Relaxed structures from a DFT study of Sr in place of Hf at the 180° domain wall on (010) in polar orthorhombic (Pca21) HfO2

They can include metastable forms and reference structures, such as a clean host or a free molecule. Learned potentials proposed many of the starting structures, and made any amorphous part.

The defect with the wall at one place (Hf111O224Sr, charge -2), relaxed in r2SCAN+rVV10:
336
Lattice="10.0866 5.2312 0 0 10.4624 0 0.0001 0.0002 35.0619" pbc="T T T"
O 1.297 1.245 0.23
O 1.297 6.476 0.23
O 6.34 6.476 0.23
O 3.818 6.599 0.23
O 8.862 6.599 0.23
O 6.34 11.708 0.23
O 3.818 11.831 0.23
O 8.862 11.831 0.23
Hf 0.078 2.794 1.151
Hf 5.121 2.794 1.151
Hf 2.599 5.05 1.151
Hf 7.643 5.05 1.15
Hf 0.078 8.025 1.151
Hf 5.121 8.025 1.151
Hf 2.599 10.281 1.151
Hf 7.642 10.281 1.15
O 1.952 3.28 2.108
O 4.474 4.564 2.108
O 1.953 8.511 2.108
O 6.996 8.511 2.107
O 4.474 9.796 2.108
O 9.517 9.796 2.107
O 6.996 13.742 2.107
O 9.518 15.027 2.107
O 1.964 5.899 2.877
O 7.006 5.899 2.877
O 4.485 7.177 2.877
O 9.528 7.176 2.877
O 1.964 11.13 2.877
O 7.006 11.13 2.876
O 4.485 12.408 2.877
O 9.528 12.407 2.876
Hf 0.101 0.172 3.838
Hf 2.622 2.44 3.838
Hf 0.101 5.404 3.838
Hf 5.144 5.404 3.838
Hf 2.622 7.671 3.838
Hf 7.666 7.671 3.838
Hf 5.144 10.635 3.838
Hf 7.665 12.902 3.838
O 3.885 3.845 4.784
O 1.363 3.998 4.783
O 6.406 3.998 4.783
O 3.885 9.077 4.784
O 8.928 9.077 4.782
O 1.363 9.229 4.782
O 6.406 9.23 4.783
O 8.928 14.308 4.782
O 1.357 1.383 5.202
O 3.878 6.46 5.202
O 8.921 6.46 5.2
O 1.357 6.614 5.201
O 6.399 6.615 5.201
O 3.878 11.691 5.203
O 8.921 11.691 5.2
O 6.399 11.847 5.201
Hf 0.098 2.786 6.165
Hf 5.142 2.786 6.166
Hf 2.62 5.057 6.165
Hf 7.664 5.058 6.165
Hf 0.099 8.017 6.164
Hf 5.142 8.018 6.166
Hf 2.62 10.288 6.166
Hf 7.663 10.289 6.165
O 1.94 3.296 7.131
O 4.461 4.547 7.13
O 1.941 8.526 7.128
O 6.984 8.527 7.126
O 4.46 9.778 7.131
O 9.504 9.778 7.127
O 6.983 13.759 7.127
O 9.507 15.01 7.126
O 1.935 5.917 7.856
O 6.976 5.917 7.855
O 4.456 7.159 7.859
O 9.5 7.157 7.855
O 1.935 11.148 7.858
O 6.972 11.148 7.855
O 4.454 12.39 7.86
O 9.497 12.387 7.852
Hf 0.097 5.399 8.849
Hf 7.66 7.675 8.85
Hf 7.658 12.905 8.85
Hf 0.096 0.166 8.852
Hf 2.617 2.442 8.854
Hf 5.139 5.399 8.852
Hf 2.618 7.675 8.852
Hf 5.136 10.631 8.854
O 3.886 3.838 9.792
O 1.366 4.003 9.791
O 6.407 4.006 9.788
O 3.887 9.07 9.796
O 8.93 9.07 9.787
O 1.368 9.233 9.785
O 6.407 9.237 9.786
O 8.928 14.299 9.779
O 1.352 1.382 10.204
O 3.872 6.455 10.202
O 8.914 6.46 10.191
O 1.351 6.616 10.198
O 6.394 6.619 10.197
O 3.871 11.687 10.207
O 8.914 11.685 10.191
O 6.392 11.849 10.2
Hf 0.098 2.784 11.181
Hf 5.138 2.787 11.184
Hf 2.617 5.055 11.184
Hf 7.668 5.061 11.18
Hf 0.096 8.019 11.179
Hf 5.141 8.017 11.184
Hf 2.614 10.285 11.191
Hf 7.665 10.287 11.177
O 1.944 3.288 12.137
O 4.457 4.549 12.137
O 1.94 8.52 12.132
O 6.984 8.521 12.12
O 4.456 9.778 12.144
O 9.503 9.774 12.134
O 6.984 13.756 12.119
O 9.536 15.032 12.094
O 9.476 12.365 12.838
O 1.92 5.919 12.862
O 6.96 5.915 12.858
O 4.441 7.157 12.865
O 9.492 7.153 12.854
O 1.939 11.145 12.883
O 6.951 11.136 12.857
O 4.453 12.394 12.877
Hf 0.078 0.159 13.874
Hf 2.603 2.441 13.882
Hf 0.081 5.405 13.867
Hf 5.12 5.405 13.87
Hf 2.604 7.67 13.872
Hf 7.651 7.678 13.861
Hf 5.126 10.632 13.876
Hf 7.629 12.895 13.851
O 8.888 14.307 14.633
O 3.865 3.855 14.805
O 1.356 3.997 14.783
O 6.372 3.986 14.792
O 3.877 9.075 14.809
O 8.91 9.095 14.789
O 1.35 9.2 14.79
O 6.398 9.229 14.787
O 1.339 1.362 15.243
O 3.861 6.47 15.225
O 8.889 6.486 15.176
O 1.349 6.597 15.215
O 6.375 6.622 15.195
O 3.872 11.713 15.231
O 8.896 11.717 15.205
O 6.382 11.831 15.231
Hf 0.081 2.805 16.189
Hf 5.142 2.801 16.206
Hf 7.646 5.048 16.165
Hf 2.602 5.05 16.195
Hf 0.06 8.028 16.164
Hf 5.153 8.025 16.203
Hf 2.641 10.279 16.197
Hf 7.654 10.289 16.202
O 9.438 14.987 16.865
O 4.467 4.578 17.139
O 6.98 8.532 17.139
O 4.535 9.811 17.112
O 9.543 9.873 17.088
O 7 13.74 17.128
O 1.95 3.3 17.15
O 1.894 8.572 17.204
O 9.406 7.333 17.84
O 1.948 5.916 17.909
O 6.972 5.899 17.897
O 4.461 7.192 17.918
O 7.027 11.114 17.937
O 2.294 11.201 17.901
O 9.523 12.451 17.936
O 4.604 12.484 17.982
Sr 0.157 0.09 18.811
Hf 2.646 2.453 18.906
Hf 0.07 5.407 18.874
Hf 5.119 5.423 18.884
Hf 2.59 7.648 18.907
Hf 7.664 7.651 18.882
Hf 5.133 10.655 18.874
Hf 7.641 12.914 18.893
O 1.301 3.878 19.795
O 6.328 3.886 19.806
O 3.833 4.001 19.839
O 6.368 9.106 19.824
O 3.862 9.22 19.808
O 8.877 9.219 19.817
O 8.798 14.316 19.938
O 1.426 8.942 20.013
O 1.313 6.521 20.27
O 3.839 6.495 20.276
O 6.343 6.584 20.254
O 3.917 11.712 20.291
O 8.904 11.687 20.27
O 6.406 11.841 20.285
O 1.461 1.449 20.38
O 8.829 6.571 20.376
Hf 0.047 2.767 21.167
Hf 5.098 2.8 21.194
Hf 2.546 5.047 21.195
Hf 7.622 5.06 21.19
Hf 0.027 7.997 21.212
Hf 5.092 8.038 21.184
Hf 2.57 10.288 21.189
Hf 7.619 10.278 21.19
O 3.233 3.288 22.178
O 0.708 4.548 22.182
O 5.747 4.563 22.172
O 3.276 8.531 22.209
O 8.264 8.553 22.203
O 0.693 9.8 22.193
O 5.749 9.801 22.169
O 8.276 13.779 22.258
O 3.207 5.899 22.937
O 5.733 7.179 22.932
O 8.261 11.146 22.938
O 5.724 12.412 22.946
O 0.652 1.962 22.968
O 8.227 5.895 22.971
O 0.702 7.168 22.954
O 3.196 11.129 22.955
Hf 0.005 0.175 23.877
Hf 2.526 2.44 23.869
Hf 0.018 5.4 23.877
Hf 5.064 5.41 23.87
Hf 2.546 7.676 23.877
Hf 7.585 7.673 23.875
Hf 5.053 10.638 23.872
Hf 7.58 12.902 23.899
O 1.288 3.85 24.864
O 6.327 3.852 24.862
O 3.808 4.003 24.855
O 1.29 9.076 24.863
O 6.328 9.081 24.856
O 3.811 9.236 24.871
O 8.853 9.233 24.868
O 8.854 14.464 24.887
O 1.269 1.227 25.282
O 1.272 6.457 25.283
O 6.309 6.462 25.278
O 3.794 6.622 25.271
O 8.831 6.624 25.293
O 6.306 11.685 25.283
O 8.838 11.846 25.285
O 3.788 11.856 25.274
Hf 0.02 2.785 26.206
Hf 5.057 2.787 26.204
Hf 2.542 5.062 26.203
Hf 7.581 5.065 26.21
Hf 0.022 8.018 26.208
Hf 5.064 8.019 26.206
Hf 2.539 10.294 26.205
Hf 7.583 10.29 26.208
O 3.221 3.303 27.205
O 0.704 4.542 27.21
O 5.74 4.543 27.208
O 3.223 8.534 27.209
O 8.266 8.536 27.211
O 0.705 9.773 27.212
O 5.747 9.771 27.21
O 8.264 13.766 27.213
O 0.689 1.934 27.94
O 3.213 5.912 27.936
O 8.253 5.91 27.944
O 0.688 7.166 27.942
O 5.735 7.166 27.938
O 3.213 11.143 27.937
O 8.253 11.142 27.94
O 5.731 12.398 27.937
Hf 0.01 0.171 28.894
Hf 2.531 2.443 28.892
Hf 0.01 5.403 28.893
Hf 5.054 5.404 28.893
Hf 2.532 7.674 28.892
Hf 7.576 7.674 28.895
Hf 5.053 10.635 28.892
Hf 7.574 12.905 28.893
O 1.277 3.845 29.866
O 6.319 3.846 29.865
O 3.798 4 29.863
O 1.277 9.077 29.866
O 6.32 9.077 29.866
O 3.798 9.232 29.865
O 8.842 9.231 29.866
O 8.842 14.462 29.867
O 1.266 1.23 30.284
O 1.265 6.461 30.285
O 6.308 6.462 30.285
O 3.787 6.615 30.283
O 8.831 6.615 30.286
O 6.307 11.693 30.284
O 3.786 11.847 30.283
O 8.83 11.846 30.285
Hf 0.009 2.789 31.221
Hf 5.051 2.789 31.22
Hf 2.53 5.057 31.22
Hf 7.573 5.057 31.221
Hf 0.008 8.019 31.22
Hf 5.051 8.02 31.22
Hf 2.53 10.288 31.22
Hf 7.573 10.288 31.22
O 3.189 3.285 32.189
O 0.668 4.56 32.19
O 5.71 4.56 32.19
O 3.189 8.516 32.19
O 8.232 8.517 32.19
O 0.667 9.791 32.19
O 5.71 9.791 32.19
O 8.232 13.747 32.19
O 0.674 1.95 32.959
O 3.196 5.895 32.959
O 8.239 5.894 32.96
O 0.674 7.182 32.959
O 5.717 7.182 32.959
O 3.196 11.126 32.959
O 8.239 11.126 32.959
O 5.717 12.413 32.959
Hf 0.027 0.179 33.908
Hf 2.549 2.435 33.908
Hf 0.027 5.41 33.908
Hf 5.071 5.411 33.908
Hf 2.549 7.666 33.908
Hf 7.592 7.666 33.908
Hf 5.071 10.642 33.908
Hf 7.592 12.897 33.908
O 3.85 3.862 34.837
O 1.328 3.982 34.837
O 6.372 3.983 34.837
O 3.85 9.093 34.837
O 8.893 9.093 34.837
O 1.328 9.214 34.837
O 6.372 9.214 34.837
O 8.893 14.325 34.837

The defect with the wall at one place (Hf111O224Sr, charge -2), relaxed in r2SCAN+rVV10:
336
Lattice="10.0866 5.2312 0 0 10.4624 0 0.0001 0.0002 35.0619" pbc="T T T"
O 1.302 1.245 0.23
O 1.302 6.477 0.23
O 6.345 6.477 0.229
O 3.824 6.599 0.23
O 8.867 6.599 0.23
O 6.345 11.708 0.229
O 3.824 11.83 0.229
O 8.867 11.83 0.229
Hf 0.082 2.794 1.151
Hf 5.125 2.794 1.151
Hf 2.603 5.05 1.151
Hf 7.646 5.05 1.151
Hf 0.082 8.025 1.151
Hf 5.125 8.025 1.151
Hf 2.603 10.281 1.151
Hf 7.646 10.282 1.151
O 1.955 3.28 2.108
O 4.477 4.564 2.108
O 1.955 8.511 2.108
O 6.998 8.511 2.108
O 4.476 9.795 2.108
O 9.52 9.795 2.108
O 6.998 13.742 2.108
O 9.52 15.026 2.108
O 1.965 5.899 2.877
O 7.008 5.899 2.877
O 4.487 7.177 2.877
O 9.53 7.176 2.877
O 1.965 11.13 2.877
O 7.007 11.13 2.876
O 4.486 12.408 2.877
O 9.53 12.407 2.876
Hf 0.102 0.172 3.838
Hf 2.623 2.44 3.839
Hf 0.102 5.403 3.838
Hf 5.145 5.404 3.839
Hf 2.623 7.671 3.839
Hf 7.667 7.671 3.838
Hf 5.145 10.635 3.839
Hf 7.666 12.902 3.838
O 3.885 3.845 4.785
O 1.364 3.998 4.784
O 6.406 3.998 4.784
O 3.885 9.076 4.785
O 8.928 9.076 4.783
O 1.363 9.229 4.783
O 6.406 9.23 4.784
O 8.928 14.307 4.783
O 1.357 1.384 5.202
O 3.878 6.459 5.202
O 8.921 6.459 5.2
O 1.357 6.615 5.201
O 6.4 6.616 5.201
O 3.878 11.69 5.203
O 8.921 11.69 5.2
O 6.399 11.847 5.201
Hf 0.098 2.785 6.166
Hf 5.141 2.785 6.168
Hf 2.619 5.057 6.167
Hf 7.663 5.058 6.166
Hf 0.098 8.017 6.166
Hf 5.141 8.017 6.167
Hf 2.619 10.288 6.167
Hf 7.662 10.289 6.166
O 1.937 3.297 7.132
O 4.458 4.546 7.131
O 1.938 8.527 7.129
O 6.981 8.528 7.128
O 4.457 9.777 7.133
O 9.502 9.777 7.129
O 6.98 13.759 7.129
O 9.504 15.009 7.127
O 1.931 5.917 7.857
O 6.972 5.917 7.856
O 4.452 7.158 7.859
O 9.496 7.156 7.855
O 1.931 11.148 7.859
O 6.968 11.148 7.856
O 4.45 12.389 7.861
O 9.493 12.386 7.853
Hf 0.092 0.166 8.853
Hf 2.613 2.442 8.855
Hf 0.092 5.399 8.851
Hf 5.135 5.399 8.854
Hf 2.614 7.675 8.854
Hf 7.656 7.675 8.851
Hf 5.132 10.631 8.856
Hf 7.654 12.905 8.851
O 3.881 3.837 9.794
O 1.361 4.003 9.793
O 6.402 4.006 9.791
O 3.882 9.07 9.798
O 8.926 9.069 9.789
O 1.363 9.233 9.786
O 6.402 9.237 9.788
O 8.923 14.298 9.78
O 1.346 1.382 10.205
O 3.867 6.454 10.204
O 8.908 6.459 10.192
O 1.346 6.616 10.199
O 6.388 6.619 10.199
O 3.866 11.687 10.209
O 8.909 11.684 10.192
O 6.387 11.849 10.201
Hf 0.092 2.783 11.183
Hf 5.132 2.785 11.187
Hf 2.611 5.054 11.186
Hf 7.662 5.061 11.182
Hf 0.091 8.018 11.18
Hf 5.134 8.016 11.186
Hf 2.608 10.285 11.193
Hf 7.658 10.287 11.18
O 1.934 3.289 12.142
O 4.448 4.547 12.142
O 1.933 8.519 12.134
O 6.975 8.522 12.123
O 4.448 9.777 12.146
O 9.495 9.772 12.137
O 6.975 13.757 12.123
O 9.527 15.03 12.095
O 9.468 12.363 12.838
O 1.911 5.919 12.862
O 6.95 5.915 12.859
O 4.433 7.156 12.867
O 9.481 7.152 12.853
O 1.93 11.146 12.883
O 6.942 11.136 12.859
O 4.444 12.394 12.879
Hf 0.069 0.158 13.873
Hf 2.596 2.441 13.886
Hf 0.076 5.403 13.869
Hf 5.111 5.404 13.874
Hf 2.597 7.67 13.875
Hf 7.642 7.677 13.863
Hf 5.118 10.631 13.879
Hf 7.622 12.896 13.853
O 8.881 14.304 14.636
O 3.856 3.851 14.816
O 1.349 3.999 14.794
O 6.365 3.99 14.801
O 3.869 9.072 14.812
O 8.902 9.091 14.796
O 1.34 9.202 14.789
O 6.391 9.231 14.795
O 1.328 1.366 15.243
O 3.851 6.464 15.225
O 8.878 6.48 15.172
O 1.34 6.596 15.214
O 6.365 6.628 15.198
O 3.862 11.708 15.233
O 8.889 11.713 15.205
O 6.375 11.836 15.231
Hf 0.069 2.803 16.192
Hf 5.133 2.798 16.213
Hf 2.591 5.054 16.207
Hf 7.634 5.053 16.172
Hf 0.052 8.026 16.164
Hf 5.138 8.023 16.209
Hf 2.625 10.278 16.201
Hf 7.643 10.292 16.203
O 9.418 14.976 16.875
O 4.503 9.8 17.131
O 9.518 9.864 17.107
O 1.912 3.312 17.18
O 4.439 4.566 17.16
O 1.883 8.566 17.198
O 6.946 8.551 17.164
O 6.974 13.755 17.153
O 9.364 7.313 17.819
O 1.934 5.932 17.91
O 6.954 5.914 17.892
O 4.442 7.178 17.907
O 7.004 11.129 17.923
O 2.257 11.201 17.894
O 9.505 12.442 17.926
O 4.582 12.465 17.97
Sr 0.106 0.097 18.824
Hf 2.64 2.442 18.91
Hf 0.084 5.402 18.877
Hf 5.12 5.417 18.89
Hf 2.594 7.679 18.913
Hf 7.659 7.676 18.891
Hf 5.134 10.645 18.878
Hf 7.646 12.905 18.896
O 1.344 3.993 19.847
O 6.377 4.006 19.839
O 3.91 9.098 19.829
O 8.92 9.116 19.819
O 3.872 3.876 19.863
O 6.402 9.237 19.855
O 1.452 9.084 19.98
O 8.827 14.181 20.007
O 3.855 6.488 20.276
O 1.345 6.556 20.287
O 6.353 6.597 20.252
O 3.926 11.705 20.288
O 8.933 11.661 20.259
O 6.421 11.845 20.284
O 1.454 1.436 20.363
O 8.827 6.604 20.411
Hf 0.093 2.773 21.195
Hf 5.15 2.801 21.215
Hf 2.603 5.051 21.219
Hf 7.681 5.064 21.204
Hf 0.113 7.999 21.232
Hf 5.145 8.027 21.208
Hf 2.625 10.289 21.216
Hf 7.673 10.287 21.204
O 1.971 3.317 22.22
O 4.482 4.573 22.189
O 7.004 8.512 22.187
O 4.495 9.792 22.189
O 9.521 9.785 22.194
O 6.967 13.764 22.222
O 9.544 15.038 22.203
O 1.964 8.535 22.275
O 1.957 5.904 22.973
O 7.021 5.895 22.971
O 4.495 7.184 22.968
O 9.573 7.205 23.01
O 1.989 11.12 22.993
O 7.008 11.126 22.963
O 4.489 12.419 22.968
O 9.515 12.406 22.98
Hf 0.108 0.181 23.902
Hf 2.615 2.436 23.901
Hf 0.094 5.405 23.899
Hf 5.148 5.413 23.893
Hf 2.623 7.664 23.924
Hf 7.674 7.666 23.89
Hf 5.139 10.646 23.895
Hf 7.654 12.9 23.899
O 3.846 3.98 24.848
O 6.371 9.101 24.845
O 1.323 3.869 24.86
O 6.366 3.871 24.861
O 1.325 9.097 24.879
O 3.851 9.212 24.854
O 8.888 9.212 24.857
O 8.888 14.44 24.852
O 1.359 1.374 25.323
O 3.888 6.467 25.315
O 8.92 6.471 25.315
O 1.351 6.597 25.316
O 6.405 6.608 25.303
O 3.88 11.707 25.31
O 8.917 11.703 25.312
O 6.396 11.836 25.303
Hf 0.049 2.793 26.208
Hf 5.092 2.796 26.206
Hf 2.573 5.05 26.207
Hf 7.616 5.054 26.206
Hf 0.046 8.025 26.211
Hf 5.101 8.027 26.203
Hf 2.574 10.285 26.209
Hf 7.614 10.284 26.206
O 3.22 3.283 27.188
O 0.699 4.56 27.193
O 5.739 4.564 27.19
O 3.224 8.513 27.188
O 8.26 8.516 27.188
O 0.698 9.793 27.198
O 5.741 9.796 27.185
O 8.26 13.747 27.189
O 0.674 1.953 27.965
O 3.196 5.894 27.962
O 8.24 5.895 27.962
O 0.675 7.182 27.963
O 5.721 7.183 27.958
O 3.198 11.127 27.963
O 8.241 11.127 27.96
O 5.721 12.413 27.958
Hf 0.019 0.176 28.898
Hf 2.54 2.44 28.896
Hf 0.02 5.407 28.896
Hf 5.062 5.408 28.894
Hf 2.541 7.671 28.893
Hf 7.585 7.67 28.895
Hf 5.063 10.639 28.894
Hf 7.585 12.901 28.895
O 1.288 3.853 29.862
O 6.331 3.853 29.86
O 3.809 3.994 29.86
O 1.289 9.083 29.863
O 6.331 9.084 29.859
O 3.81 9.225 29.86
O 8.853 9.224 29.86
O 8.852 14.455 29.861
O 1.279 1.236 30.29
O 1.278 6.466 30.289
O 6.321 6.467 30.288
O 3.799 6.612 30.288
O 8.842 6.611 30.291
O 6.321 11.698 30.287
O 3.8 11.842 30.288
O 8.842 11.842 30.289
Hf 0.02 2.79 31.219
Hf 5.063 2.79 31.218
Hf 2.541 5.057 31.218
Hf 7.584 5.056 31.219
Hf 0.02 8.021 31.219
Hf 5.063 8.022 31.218
Hf 2.542 10.287 31.219
Hf 7.584 10.287 31.218
O 3.197 3.285 32.188
O 0.675 4.561 32.188
O 5.718 4.562 32.187
O 3.198 8.516 32.188
O 8.24 8.516 32.188
O 0.675 9.793 32.188
O 5.719 9.793 32.187
O 8.24 13.747 32.188
O 0.679 1.952 32.96
O 3.201 5.894 32.959
O 8.244 5.894 32.96
O 0.679 7.183 32.96
O 5.723 7.183 32.959
O 3.201 11.126 32.959
O 8.245 11.125 32.959
O 5.723 12.414 32.959
Hf 0.033 0.179 33.907
Hf 2.555 2.435 33.907
Hf 0.033 5.411 33.907
Hf 5.077 5.411 33.907
Hf 2.555 7.666 33.907
Hf 7.598 7.666 33.907
Hf 5.077 10.642 33.907
Hf 7.598 12.897 33.907
O 3.855 3.862 34.836
O 1.334 3.983 34.837
O 6.377 3.983 34.836
O 3.855 9.094 34.836
O 8.898 9.093 34.836
O 1.334 9.214 34.837
O 6.377 9.214 34.836
O 8.898 14.325 34.836
